Relaxed point defects in InGa15N16 (I-43m)

Each is one defect in a periodic cell, named by the atoms that it adds and removes. Nearby atoms may have rearranged, and its site needn't be the most stable one. Unless it was free, the lattice is the bulk crystal's, which may come from another functional.

N in place of one In atom (Ga60In3N65, charge +1, atomic moments summing to 0.8 μB), loosely relaxed in r2SCAN:
128
Lattice="-9.0568 -9.0568 0 -9.0568 0 -9.0568 0 -9.0568 -9.0568" pbc="T T T"
Ga -15.829 -15.828 -18.086
Ga -13.58 -13.579 -18.106
N -10.191 -10.19 -17.056
N -14.694 -14.694 -16.958
N -12.448 -12.447 -16.972
N -16.862 -16.862 -16.868
Ga -9.061 -11.288 -15.872
Ga -11.288 -9.059 -15.872
Ga -6.79 -9.041 -15.821
Ga -9.041 -6.79 -15.822
N -12.351 -14.806 -14.781
N -14.805 -12.351 -14.78
N -14.696 -16.968 -14.68
N -16.969 -14.696 -14.68
N -10.191 -12.442 -14.715
N -12.442 -10.19 -14.715
N -7.945 -10.172 -14.724
N -10.172 -7.944 -14.724
In -13.585 -13.586 -13.571
Ga -9.059 -13.59 -13.58
Ga -11.298 -11.299 -13.566
Ga -6.827 -11.3 -13.599
Ga -9.059 -9.058 -13.578
Ga -4.522 -9.063 -13.569
Ga -11.3 -6.826 -13.599
Ga -6.809 -6.808 -13.556
N -7.924 -12.474 -12.466
N -5.654 -10.202 -12.471
N -12.475 -7.923 -12.465
N -10.202 -5.652 -12.47
N -12.42 -16.994 -12.412
N -10.178 -14.76 -12.406
N -16.994 -12.418 -12.411
N -14.758 -10.179 -12.407
N -10.177 -10.176 -12.438
N -7.939 -7.939 -12.441
N -14.796 -14.795 -12.325
N -12.37 -12.371 -12.334
Ga -11.288 -13.595 -11.272
Ga -6.818 -13.597 -11.302
Ga -13.592 -11.289 -11.272
Ga -9.052 -11.347 -11.34
Ga -4.543 -11.319 -11.312
Ga -11.346 -9.051 -11.34
Ga -6.774 -9.069 -11.344
Ga -13.596 -6.816 -11.302
Ga -9.07 -6.774 -11.343
Ga -4.521 -6.829 -11.272
Ga -11.32 -4.542 -11.312
Ga -6.829 -4.522 -11.272
N -7.835 -10.285 -10.276
N -10.285 -7.835 -10.275
N -12.403 -14.771 -10.16
N -7.933 -14.736 -10.165
N -10.171 -12.452 -10.165
N -5.653 -12.479 -10.195
N -14.769 -12.404 -10.161
N -12.452 -10.171 -10.165
N -3.406 -10.196 -10.188
N -14.736 -7.933 -10.165
N -5.669 -7.948 -10.171
N -12.48 -5.652 -10.195
N -7.949 -5.668 -10.171
N -10.197 -3.404 -10.187
N -9.968 -17.287 -10.087
N -17.3 -9.96 -10.079
Ga -9.051 -13.588 -9.052
Ga -6.772 -11.352 -9.063
Ga -13.586 -9.051 -9.052
In -9.061 -9.061 -9.064
Ga -4.536 -9.074 -9.063
Ga -11.352 -6.771 -9.063
Ga -6.779 -6.779 -9.055
Ga -9.074 -4.536 -9.063
Ga -11.343 -11.344 -9.049
Ga -2.207 -6.859 -8.993
Ga -4.532 -4.535 -9.049
Ga -6.851 -2.214 -8.988
N -10.155 -14.742 -7.936
N -12.471 -12.472 -7.923
N -7.935 -12.455 -7.934
N -14.741 -10.154 -7.935
N -5.666 -10.185 -7.939
N -3.385 -7.966 -7.945
N -12.455 -7.935 -7.934
N -10.186 -5.665 -7.939
N -5.654 -5.653 -7.925
N -7.966 -3.385 -7.945
N -10.279 -10.278 -7.834
N -7.843 -7.842 -7.837
Ga -11.299 -13.606 -6.827
Ga -6.811 -13.574 -6.799
Ga -9.065 -11.351 -6.777
Ga -13.606 -11.3 -6.825
Ga -4.53 -11.295 -6.809
Ga -11.351 -9.065 -6.776
Ga -6.773 -9.061 -6.78
Ga -13.575 -6.811 -6.799
Ga -9.061 -6.773 -6.78
Ga -4.521 -6.828 -6.829
Ga -11.296 -4.529 -6.809
Ga -6.828 -4.522 -6.828
N -3.309 -5.764 -5.763
N -5.764 -3.309 -5.762
N -10.197 -12.482 -5.658
N -12.483 -10.196 -5.658
N -7.941 -10.182 -5.672
N -10.182 -7.94 -5.672
N -5.646 -7.93 -5.656
N -7.931 -5.645 -5.656
Ga -11.325 -11.325 -4.562
Ga -9.067 -9.067 -4.56
Ga -6.812 -6.811 -4.555
In -4.541 -4.542 -4.551
Ga -6.83 -11.288 -4.519
Ga -4.532 -9.058 -4.525
Ga -11.288 -6.83 -4.517
Ga -0.007 -4.521 -4.513
N -10.197 -10.196 -3.441
N -7.943 -7.944 -3.421
N -5.759 -5.759 -3.317
N -3.322 -3.321 -3.324
Ga -6.806 -8.979 -2.269
Ga -8.983 -6.814 -2.262
Ga -0.093 -2.27 -2.288
Ga -2.268 -0.089 -2.284
N -9.085 -9.098 -0.291
Ga -2.275 -2.272 -0.016

N in place of one In atom (Ga60In3N65, charge -1, atomic moments summing to 0.7 μB), loosely relaxed in r2SCAN:
128
Lattice="-9.0568 -9.0568 0 -9.0568 0 -9.0568 0 -9.0568 -9.0568" pbc="T T T"
N -10.275 -9.982 -17.189
N -14.646 -14.682 -16.973
N -12.409 -12.417 -16.997
N -16.783 -16.877 -16.876
Ga -18.073 -15.922 -15.917
N -12.311 -14.799 -14.791
N -14.787 -12.371 -14.81
N -10.16 -12.391 -14.77
N -14.647 -16.979 -14.676
N -16.975 -14.724 -14.717
N -12.451 -10.187 -14.726
N -7.934 -10.145 -14.748
N -10.183 -7.937 -14.732
Ga -18.093 -13.604 -13.6
In -13.57 -13.591 -13.586
Ga -9.065 -13.587 -13.579
Ga -11.283 -11.286 -13.592
Ga -6.84 -11.294 -13.615
Ga -9.058 -9.044 -13.603
Ga -11.294 -6.815 -13.605
Ga -6.802 -6.821 -13.601
N -16.966 -12.484 -12.477
N -7.927 -12.471 -12.465
N -14.685 -10.201 -12.467
N -10.165 -10.17 -12.45
N -5.666 -10.2 -12.48
N -12.458 -7.917 -12.476
N -7.937 -7.937 -12.457
N -10.193 -5.653 -12.481
N -12.409 -17.005 -12.409
N -14.785 -14.816 -12.365
N -10.16 -14.778 -12.384
N -12.329 -12.379 -12.369
Ga -6.78 -9.065 -11.354
Ga -9.061 -6.767 -11.356
Ga -11.282 -13.601 -11.277
Ga -6.839 -13.62 -11.289
Ga -18.054 -11.31 -11.305
Ga -13.568 -11.306 -11.3
Ga -9.055 -11.347 -11.34
Ga -4.568 -11.33 -11.324
Ga -15.859 -9.107 -11.271
Ga -11.341 -9.05 -11.349
Ga -13.591 -6.824 -11.301
Ga -4.525 -6.832 -11.292
Ga -11.295 -4.528 -11.32
Ga -6.801 -4.53 -11.303
N -16.921 -10.261 -10.255
N -7.836 -10.283 -10.275
N -10.271 -7.836 -10.282
N -12.451 -14.735 -10.179
N -14.686 -12.474 -10.195
N -10.165 -12.457 -10.164
N -5.666 -12.487 -10.193
N -12.427 -10.183 -10.178
N -3.471 -10.204 -10.198
N -14.689 -7.945 -10.186
N -5.685 -7.94 -10.181
N -7.939 -5.664 -10.185
N -12.457 -5.646 -10.206
N -10.177 -3.401 -10.208
N -7.932 -14.753 -10.139
N -10.264 -17.197 -9.98
Ga -6.781 -11.361 -9.057
Ga -15.86 -11.277 -9.1
Ga -13.575 -9.062 -9.058
In -9.062 -9.063 -9.059
Ga -4.568 -9.066 -9.058
Ga -11.34 -6.769 -9.069
Ga -6.785 -6.767 -9.055
Ga -13.557 -4.515 -9.062
Ga -9.06 -4.517 -9.076
Ga -4.533 -4.53 -9.051
Ga -9.057 -13.609 -9.038
Ga -11.34 -11.353 -9.045
Ga -15.798 -6.82 -9.022
Ga -2.317 -6.794 -8.988
N -0.811 -8.669 -8.657
N -7.955 -3.366 -7.964
N -10.182 -14.739 -7.932
N -12.459 -12.481 -7.913
N -7.936 -12.465 -7.929
N -14.689 -10.19 -7.941
N -5.685 -10.188 -7.932
N -12.427 -7.941 -7.937
N -3.487 -7.925 -7.919
N -10.166 -5.667 -7.947
N -5.68 -5.632 -7.918
N -10.269 -10.286 -7.832
N -7.841 -7.844 -7.836
Ga -9.03 -2.144 -6.9
Ga -11.294 -13.609 -6.813
Ga -6.802 -13.608 -6.814
Ga -9.059 -11.36 -6.763
Ga -13.591 -11.305 -6.821
Ga -4.525 -11.299 -6.824
Ga -11.339 -9.074 -6.766
Ga -6.785 -9.063 -6.76
Ga -15.801 -9.027 -6.817
Ga -2.32 -8.993 -6.784
Ga -13.552 -6.813 -6.807
Ga -9.057 -6.778 -6.771
Ga -4.583 -6.8 -6.794
Ga -11.269 -4.514 -6.828
Ga -6.853 -4.498 -6.823
N -3.327 -5.755 -5.751
N -5.765 -3.307 -5.755
N -7.939 -10.193 -5.656
N -10.167 -7.954 -5.66
N -10.193 -12.486 -5.649
N -12.456 -10.211 -5.642
N -5.68 -7.924 -5.626
N -7.936 -5.65 -5.642
Ga -11.295 -11.325 -4.524
Ga -6.8 -11.31 -4.522
Ga -9.06 -9.082 -4.511
Ga -4.532 -9.057 -4.523
Ga -11.269 -6.836 -4.506
Ga -6.852 -6.829 -4.491
In -4.557 -4.539 -4.537
Ga -4.5 -0.013 -4.51
N -10.177 -10.214 -3.395
N -7.953 -7.971 -3.359
N -5.762 -5.758 -3.304
N -3.33 -3.326 -3.321
Ga -2.27 -0.099 -2.245
Ga -9.026 -6.906 -2.137
Ga -2.271 -2.253 -0.093

Ga in place of one N atom (Ga61In4N63, charge +2), loosely relaxed in r2SCAN:
128
Lattice="-9.0568 -9.0568 0 -9.0568 0 -9.0568 0 -9.0568 -9.0568" pbc="T T T"
N -14.839 -14.821 -16.97
N -12.479 -12.47 -16.969
N -10.228 -10.224 -16.883
Ga -16.265 -16.367 -16.386
N -14.862 -16.958 -14.822
N -12.386 -14.825 -14.819
N -14.802 -12.364 -14.808
N -10.205 -12.49 -14.715
N -12.45 -10.202 -14.721
N -7.956 -10.238 -14.697
N -10.21 -7.911 -14.679
N -17.027 -14.542 -14.539
In -13.59 -13.589 -13.588
Ga -11.294 -11.308 -13.592
Ga -6.81 -11.337 -13.551
Ga -13.569 -9.068 -13.605
Ga -4.543 -9.075 -13.564
Ga -9.062 -9.044 -13.591
Ga -11.312 -6.781 -13.557
Ga -6.891 -6.76 -13.511
N -12.481 -16.977 -12.467
N -10.203 -14.725 -12.478
N -7.942 -12.471 -12.474
N -14.675 -10.22 -12.495
N -10.162 -10.186 -12.471
N -5.674 -10.18 -12.456
N -12.433 -7.943 -12.492
N -14.802 -14.809 -12.366
N -16.976 -12.401 -12.399
N -12.35 -12.386 -12.386
N -7.964 -7.936 -12.435
N -10.227 -5.613 -12.416
Ga -15.81 -9.111 -11.401
Ga -11.321 -9.072 -11.361
Ga -13.494 -6.813 -11.381
Ga -11.296 -13.593 -11.307
Ga -6.811 -13.532 -11.345
Ga -13.56 -11.323 -11.321
Ga -9.061 -11.34 -11.346
Ga -4.526 -11.265 -11.271
Ga -6.792 -9.046 -11.322
Ga -2.267 -9.037 -11.294
Ga -9.083 -6.757 -11.326
Ga -4.542 -6.813 -11.288
Ga -11.313 -4.481 -11.256
Ga -6.821 -4.535 -11.299
Ga -9.056 -2.234 -11.287
N -16.849 -10.26 -10.254
N -7.848 -10.278 -10.276
N -14.607 -8.004 -10.299
N -10.287 -7.844 -10.28
N -10.209 -16.898 -10.198
N -12.45 -14.725 -10.203
N -7.962 -14.69 -10.23
N -14.673 -12.504 -10.226
N -10.166 -12.462 -10.192
N -5.671 -12.454 -10.178
N -12.416 -10.204 -10.209
N -5.674 -7.931 -10.169
N -7.942 -5.665 -10.173
N -12.484 -5.648 -10.173
N -3.396 -10.152 -10.148
N -10.177 -3.365 -10.143
Ga -13.568 -13.607 -9.066
Ga -4.524 -13.551 -9.077
Ga -15.801 -11.413 -9.112
Ga -11.328 -11.361 -9.068
Ga -13.532 -9.103 -9.09
In -9.061 -9.052 -9.051
Ga -11.331 -6.777 -9.067
Ga -9.057 -4.532 -9.053
Ga -9.073 -13.576 -9.042
Ga -6.791 -11.319 -9.044
Ga -2.27 -11.3 -9.036
In -17.941 -8.995 -8.95
Ga -4.539 -9.035 -9.035
Ga -6.772 -6.763 -9.041
Ga -2.284 -6.763 -9.038
N -14.581 -10.336 -8.013
N -12.443 -7.963 -7.958
N -10.238 -14.649 -7.924
N -12.439 -12.49 -7.94
N -7.962 -12.436 -7.934
N -5.674 -10.168 -7.929
N -3.391 -7.924 -7.922
N -10.179 -5.674 -7.938
N -5.639 -5.642 -7.916
N -7.925 -3.397 -7.942
N -10.286 -10.281 -7.843
N -7.839 -7.836 -7.834
Ga -11.327 -13.548 -6.779
Ga -6.893 -13.512 -6.757
Ga -13.505 -11.383 -6.804
Ga -9.084 -11.325 -6.754
Ga -4.542 -11.285 -6.811
Ga -11.332 -9.073 -6.77
Ga -6.774 -9.041 -6.762
Ga -2.285 -9.037 -6.762
Ga -13.517 -6.85 -6.837
Ga -9.045 -6.773 -6.769
Ga -4.522 -6.804 -6.802
Ga -11.3 -4.549 -6.821
Ga -6.806 -4.528 -6.813
Ga -9.082 -2.328 -6.781
Ga -6.639 -0.449 -6.779
Ga -0.174 -6.562 -6.609
N -7.941 -10.174 -5.661
N -10.179 -7.942 -5.67
N -3.316 -5.73 -5.725
N -5.74 -3.305 -5.738
N -10.229 -12.416 -5.611
N -12.486 -10.176 -5.642
N -5.64 -7.917 -5.639
N -7.911 -5.65 -5.644
Ga -11.315 -11.254 -4.477
Ga -6.821 -11.298 -4.53
Ga -9.058 -9.056 -4.527
Ga -11.303 -6.828 -4.542
Ga -6.808 -6.818 -4.523
Ga -9.066 -4.548 -4.54
In -4.521 -4.512 -4.503
Ga -0.063 -4.409 -4.408
N -10.176 -10.145 -3.359
N -7.926 -7.944 -3.39
N -5.742 -5.747 -3.288
N -3.325 -3.278 -3.275
Ga -9.081 -6.793 -2.314
Ga -6.563 -6.654 -0.475

Ga in place of one N atom (Ga61In4N63, charge +4), loosely relaxed in r2SCAN:
128
Lattice="-9.0568 -9.0568 0 -9.0568 0 -9.0568 0 -9.0568 -9.0568" pbc="T T T"
In -18.063 -18.064 -18.062
N -14.791 -14.79 -16.963
N -12.471 -12.469 -16.975
N -10.247 -10.246 -16.884
Ga -16.124 -16.124 -16.129
N -14.8 -16.96 -14.799
N -16.961 -14.8 -14.801
N -12.366 -14.806 -14.805
N -14.807 -12.366 -14.803
N -10.214 -12.479 -14.71
N -12.481 -10.213 -14.71
N -7.979 -10.236 -14.68
N -10.237 -7.977 -14.68
In -13.585 -13.586 -13.589
Ga -11.315 -11.314 -13.587
Ga -9.081 -9.08 -13.556
Ga -6.812 -11.36 -13.54
Ga -11.361 -6.813 -13.539
Ga -6.833 -6.833 -13.434
N -12.471 -16.976 -12.47
N -10.214 -14.71 -12.48
N -16.978 -12.47 -12.47
N -7.951 -12.473 -12.472
N -14.711 -10.214 -12.481
N -10.194 -10.193 -12.457
N -5.66 -10.196 -12.47
N -12.474 -7.951 -12.473
N -10.197 -5.659 -12.47
N -14.804 -14.803 -12.368
N -12.377 -12.376 -12.377
N -7.966 -7.964 -12.433
Ga -6.812 -13.54 -11.359
Ga -13.541 -6.811 -11.359
Ga -11.316 -13.587 -11.316
Ga -13.588 -11.315 -11.316
Ga -9.077 -11.347 -11.347
Ga -4.506 -11.294 -11.295
Ga -11.348 -9.076 -11.348
Ga -6.778 -9.077 -11.32
Ga -9.078 -6.777 -11.32
Ga -4.542 -6.825 -11.29
Ga -11.295 -4.505 -11.295
Ga -6.827 -4.541 -11.29
N -7.853 -10.29 -10.291
N -10.291 -7.852 -10.291
N -10.247 -16.885 -10.245
N -12.481 -14.71 -10.214
N -7.98 -14.68 -10.237
N -14.711 -12.48 -10.215
N -10.195 -12.457 -10.194
N -5.66 -12.468 -10.197
N -16.885 -10.246 -10.246
N -12.457 -10.194 -10.195
N -3.39 -10.17 -10.17
N -14.68 -7.979 -10.238
N -5.676 -7.942 -10.181
N -12.469 -5.659 -10.197
N -7.944 -5.675 -10.181
N -10.171 -3.388 -10.17
Ga -9.081 -13.555 -9.081
Ga -11.349 -11.347 -9.077
Ga -6.778 -11.318 -9.079
Ga -13.555 -9.08 -9.081
In -9.06 -9.059 -9.063
Ga -4.544 -9.057 -9.058
Ga -11.319 -6.778 -9.079
Ga -2.338 -6.78 -9.09
Ga -9.058 -4.542 -9.057
Ga -4.546 -4.545 -9.073
Ga -6.781 -2.336 -9.09
Ga -6.777 -6.775 -9.046
N -10.239 -14.679 -7.98
N -12.474 -12.473 -7.953
N -7.967 -12.431 -7.966
N -14.679 -10.238 -7.98
N -12.432 -7.966 -7.966
N -10.289 -10.288 -7.855
N -5.676 -10.181 -7.943
N -3.399 -7.94 -7.94
N -10.182 -5.675 -7.943
N -5.65 -5.649 -7.922
N -7.941 -3.398 -7.94
N -7.845 -7.843 -7.843
Ga -11.361 -13.539 -6.815
Ga -6.834 -13.431 -6.836
Ga -13.54 -11.36 -6.815
Ga -9.078 -11.317 -6.778
Ga -4.543 -11.288 -6.824
Ga -11.318 -9.077 -6.779
Ga -2.338 -9.088 -6.78
Ga -6.777 -9.046 -6.776
Ga -13.432 -6.832 -6.837
Ga -9.047 -6.776 -6.776
Ga -4.539 -6.82 -6.82
Ga -11.288 -4.541 -6.825
Ga -6.821 -4.537 -6.819
Ga -9.09 -2.337 -6.78
Ga -0.427 -6.602 -6.605
Ga -6.606 -0.424 -6.608
N -3.303 -5.753 -5.753
N -5.753 -3.303 -5.752
N -10.198 -12.468 -5.661
N -12.469 -10.197 -5.661
N -7.944 -10.181 -5.675
N -10.182 -7.943 -5.675
N -5.651 -7.921 -5.649
N -7.923 -5.649 -5.649
Ga -11.294 -11.293 -4.505
Ga -6.827 -11.289 -4.541
Ga -9.058 -9.057 -4.542
Ga -4.547 -9.073 -4.545
Ga -11.289 -6.826 -4.541
Ga -6.821 -6.819 -4.537
Ga -9.074 -4.545 -4.545
In -4.53 -4.53 -4.532
Ga -0.056 -4.478 -4.48
Ga -4.478 -0.055 -4.481
N -10.171 -10.169 -3.388
N -7.941 -7.939 -3.398
N -5.751 -5.75 -3.305
N -3.311 -3.31 -3.31
Ga -6.781 -9.09 -2.337
Ga -9.091 -6.78 -2.337
Ga -0.007 -2.268 -2.268
Ga -2.27 -0.006 -2.268
Ga -6.613 -6.612 -0.417
Ga -4.481 -4.481 -0.054
Ga -2.269 -2.268 -0.007

Ga in place of one N atom (Ga61In4N63, charge -2), loosely relaxed in r2SCAN:
128
Lattice="-9.0568 -9.0568 0 -9.0568 0 -9.0568 0 -9.0568 -9.0568" pbc="T T T"
N -12.369 -12.368 -16.977
N -16.988 -16.988 -16.887
Ga -14.679 -14.682 -16.932
N -10.26 -10.259 -16.883
Ga -15.832 -18.099 -15.826
Ga -18.098 -15.831 -15.827
Ga -9.065 -11.338 -15.821
Ga -11.339 -9.064 -15.821
N -12.245 -14.831 -14.733
N -10.187 -12.465 -14.705
N -14.829 -12.247 -14.733
N -12.466 -10.186 -14.705
N -7.942 -10.188 -14.713
N -10.188 -7.941 -14.713
N -14.71 -17.075 -14.619
N -17.073 -14.71 -14.621
In -13.61 -13.613 -13.691
Ga -9.061 -13.581 -13.583
Ga -11.31 -11.31 -13.586
Ga -6.821 -11.3 -13.583
Ga -13.582 -9.06 -13.583
Ga -9.063 -9.062 -13.585
Ga -11.3 -6.821 -13.583
Ga -6.82 -6.82 -13.602
N -12.459 -16.985 -12.461
N -10.187 -14.696 -12.459
N -16.985 -12.46 -12.462
N -7.92 -12.47 -12.469
N -14.696 -10.188 -12.46
N -5.655 -10.198 -12.464
N -12.471 -7.92 -12.469
N -10.199 -5.655 -12.464
N -14.803 -14.803 -12.386
N -12.391 -12.39 -12.393
N -10.185 -10.184 -12.448
N -7.946 -7.945 -12.442
Ga -9.084 -15.825 -11.365
Ga -15.825 -9.084 -11.366
Ga -11.343 -18.103 -11.345
Ga -11.308 -13.575 -11.316
Ga -6.81 -13.595 -11.275
Ga -9.053 -11.351 -11.344
Ga -18.103 -11.344 -11.346
Ga -13.575 -11.308 -11.316
Ga -4.511 -11.262 -11.331
Ga -11.351 -9.053 -11.343
Ga -6.779 -9.07 -11.348
Ga -13.596 -6.809 -11.275
Ga -9.07 -6.778 -11.348
Ga -4.539 -6.81 -11.317
Ga -11.263 -4.512 -11.33
Ga -6.81 -4.539 -11.317
N -10.288 -16.893 -10.289
N -5.64 -12.379 -10.287
N -16.892 -10.289 -10.289
N -7.842 -10.277 -10.28
N -10.278 -7.841 -10.279
N -12.381 -5.639 -10.286
N -12.471 -14.707 -10.199
N -8.017 -14.721 -10.249
N -14.707 -12.471 -10.199
N -10.191 -12.45 -10.183
N -12.451 -10.191 -10.183
N -3.377 -10.161 -10.184
N -14.721 -8.017 -10.249
N -5.666 -7.936 -10.183
N -7.936 -5.666 -10.183
N -10.161 -3.377 -10.184
Ga -11.339 -15.823 -9.066
Ga -13.586 -13.586 -9.061
Ga -9.043 -13.586 -9.056
Ga -6.766 -11.367 -9.063
Ga -15.823 -11.339 -9.066
Ga -11.346 -11.345 -9.057
In -9.067 -9.066 -9.063
Ga -4.53 -9.058 -9.062
Ga -13.587 -9.043 -9.056
Ga -11.369 -6.766 -9.062
Ga -6.774 -6.774 -9.055
Ga -9.059 -4.529 -9.062
N -10.178 -14.723 -7.938
N -12.471 -12.471 -7.916
N -8.027 -12.357 -7.943
N -14.724 -10.179 -7.937
N -5.668 -10.171 -7.948
N -12.358 -8.028 -7.942
N -3.389 -7.937 -7.942
N -10.171 -5.667 -7.947
N -5.649 -5.649 -7.919
N -7.938 -3.389 -7.941
N -10.284 -10.284 -7.844
N -7.841 -7.841 -7.84
Ga -11.294 -13.594 -6.815
Ga -13.594 -11.294 -6.814
Ga -9.095 -11.311 -6.762
Ga -4.539 -11.308 -6.825
Ga -11.311 -9.095 -6.762
Ga -6.772 -9.059 -6.774
Ga -9.06 -6.772 -6.774
Ga -4.521 -6.818 -6.814
Ga -11.309 -4.539 -6.825
Ga -6.818 -4.52 -6.813
Ga -6.96 -13.446 -6.688
Ga -13.448 -6.963 -6.685
N -7.952 -10.161 -5.657
N -10.161 -7.952 -5.657
N -3.31 -5.747 -5.745
N -5.747 -3.311 -5.744
N -10.205 -12.459 -5.638
N -12.458 -10.206 -5.638
N -5.651 -7.92 -5.648
N -7.92 -5.65 -5.648
Ga -11.295 -11.296 -4.522
Ga -6.827 -11.25 -4.492
Ga -9.054 -9.055 -4.525
Ga -11.25 -6.827 -4.492
Ga -6.816 -6.816 -4.514
In -4.527 -4.529 -4.513
Ga -0.037 -4.525 -4.496
Ga -4.523 -0.039 -4.495
N -10.173 -10.173 -3.388
N -7.945 -7.945 -3.394
N -5.75 -5.749 -3.306
N -3.295 -3.295 -3.317
Ga -6.877 -6.878 -0.088
Ga -4.399 -4.397 -0.128
Ga -2.244 -2.243 0.001
In -0.026 -0.026 -0.033

Ga in place of one N atom (Ga61In4N63, charge +3, atomic moments summing to 0.7 μB), loosely relaxed in r2SCAN:
128
Lattice="-9.0568 -9.0568 0 -9.0568 0 -9.0568 0 -9.0568 -9.0568" pbc="T T T"
In -17.973 -18.045 -18.027
N -14.826 -14.807 -16.957
N -12.469 -12.465 -16.97
N -10.226 -10.227 -16.885
Ga -16.193 -16.21 -16.218
N -14.836 -16.958 -14.808
N -12.376 -14.815 -14.811
N -14.795 -12.357 -14.801
N -16.978 -14.654 -14.65
N -10.206 -12.482 -14.711
N -12.458 -10.205 -14.713
N -7.966 -10.231 -14.684
N -10.226 -7.942 -14.673
In -13.581 -13.583 -13.583
Ga -11.298 -11.307 -13.585
Ga -9.069 -9.057 -13.567
Ga -6.809 -11.345 -13.543
Ga -11.34 -6.795 -13.546
Ga -6.857 -6.791 -13.457
N -12.469 -16.976 -12.463
N -10.206 -14.715 -12.477
N -7.944 -12.469 -12.47
N -14.685 -10.216 -12.487
N -10.174 -10.185 -12.458
N -5.665 -10.187 -12.458
N -12.453 -7.944 -12.477
N -14.793 -14.803 -12.358
N -16.973 -12.439 -12.437
N -12.357 -12.377 -12.376
N -7.962 -7.947 -12.427
N -10.209 -5.636 -12.444
Ga -13.519 -6.808 -11.365
Ga -11.299 -13.586 -11.307
Ga -6.81 -13.537 -11.347
Ga -18.109 -11.309 -11.307
Ga -13.567 -11.314 -11.313
Ga -9.065 -11.34 -11.342
Ga -4.511 -11.278 -11.279
Ga -11.332 -9.07 -11.35
Ga -6.781 -9.059 -11.314
Ga -2.257 -9.049 -11.303
Ga -9.08 -6.763 -11.318
Ga -4.535 -6.818 -11.283
Ga -11.298 -4.492 -11.277
Ga -6.819 -4.535 -11.29
N -16.861 -10.256 -10.254
N -7.847 -10.28 -10.279
N -14.64 -7.99 -10.268
N -10.287 -7.844 -10.28
N -10.218 -16.892 -10.215
N -12.459 -14.715 -10.206
N -7.969 -14.683 -10.228
N -14.685 -12.49 -10.217
N -10.176 -12.455 -10.188
N -5.664 -12.458 -10.185
N -12.433 -10.194 -10.195
N -3.388 -10.159 -10.157
N -5.67 -7.935 -10.171
N -7.939 -5.667 -10.174
N -12.475 -5.649 -10.182
N -10.17 -3.375 -10.157
Ga -9.074 -13.562 -9.057
Ga -11.334 -11.35 -9.068
Ga -6.782 -11.314 -9.057
Ga -13.543 -9.087 -9.082
In -9.058 -9.052 -9.054
Ga -11.324 -6.773 -9.069
Ga -2.305 -6.771 -9.063
Ga -9.054 -4.533 -9.053
Ga -4.523 -4.546 -9.067
Ga -6.758 -2.344 -9.1
Ga -2.258 -11.306 -9.048
Ga -4.535 -9.044 -9.043
Ga -6.771 -6.767 -9.041
N -14.631 -10.28 -7.992
N -12.437 -7.961 -7.958
N -10.237 -14.662 -7.947
N -12.455 -12.477 -7.944
N -7.962 -12.428 -7.946
N -5.67 -10.171 -7.933
N -3.389 -7.929 -7.928
N -10.177 -5.672 -7.938
N -5.641 -5.643 -7.917
N -7.929 -3.394 -7.939
N -10.285 -10.28 -7.844
N -7.839 -7.837 -7.836
Ga -11.344 -13.542 -6.795
Ga -6.858 -13.456 -6.788
Ga -13.522 -11.367 -6.807
Ga -9.08 -11.318 -6.762
Ga -4.535 -11.281 -6.816
Ga -11.323 -9.072 -6.771
Ga -2.306 -9.063 -6.77
Ga -6.773 -9.041 -6.767
Ga -13.477 -6.84 -6.833
Ga -9.043 -6.772 -6.77
Ga -4.527 -6.81 -6.81
Ga -11.292 -4.544 -6.82
Ga -6.811 -4.53 -6.815
Ga -9.081 -2.328 -6.779
Ga -6.628 -0.424 -6.692
Ga -0.298 -6.599 -6.615
N -7.939 -10.175 -5.666
N -10.177 -7.94 -5.67
N -3.31 -5.737 -5.736
N -5.746 -3.299 -5.744
N -10.209 -12.444 -5.634
N -12.475 -10.185 -5.647
N -5.642 -7.917 -5.642
N -7.914 -5.647 -5.645
Ga -11.298 -11.277 -4.49
Ga -6.819 -11.289 -4.532
Ga -9.054 -9.054 -4.532
Ga -4.524 -9.067 -4.546
Ga -11.293 -6.825 -4.539
Ga -6.811 -6.816 -4.528
Ga -9.066 -4.544 -4.541
In -4.527 -4.518 -4.517
Ga -0.048 -4.454 -4.453
Ga -4.502 -0.04 -4.482
N -10.169 -10.158 -3.373
N -7.929 -7.94 -3.391
N -5.745 -5.745 -3.295
N -3.316 -3.293 -3.291
Ga -6.761 -9.101 -2.341
Ga -9.082 -6.784 -2.323
Ga -6.605 -6.655 -0.433
Ga -4.498 -4.479 -0.038
